Relaxed structures: P-31c Ti6O(0001) on F-43m BN(111)B

1 cell of Ti6O(0001) on 4 of BN(111)B, with [2-1-10] along [10-1]; the film is strained by +0.2% and +0.2% in the plane and +0.1% along its normal. The learned potential PET-MAD placed the film on the substrate, for up to three pairs of terminations. DFT then relaxed up to 6 Å on each side of the interface, with the rest of the substrate held and the rest of the film rigid, and the same atoms of each slab alone.

The strained slab of P-31c Ti6O(0001) alone (3 O and 18 Ti atoms), relaxed in r2SCAN+rVV10:
21
Lattice="5.1061 0 0 -2.5531 4.422 0 0 0 25.6" pbc="T T F"
Ti 2.239 0.542 6.519
Ti -0.315 1.99 6.515
Ti 2.257 3.477 6.523
Ti 3.932 0.507 8.682
Ti 1.383 2.028 8.683
Ti -1.13 3.478 8.681
O 0.544 3.479 9.933
Ti 2.262 0.522 11.159
Ti -0.301 2.027 11.163
Ti 2.23 3.477 11.16
Ti 3.966 0.533 13.406
Ti 1.385 1.991 13.403
Ti -1.168 3.503 13.404
O 0.541 0.537 14.64
Ti 2.225 0.525 15.854
Ti -0.302 1.992 15.854
Ti 2.256 3.492 15.852
Ti 3.912 0.481 18.075
Ti 1.366 2.056 18.075
Ti -1.103 3.477 18.084
O 0.542 3.476 19.083
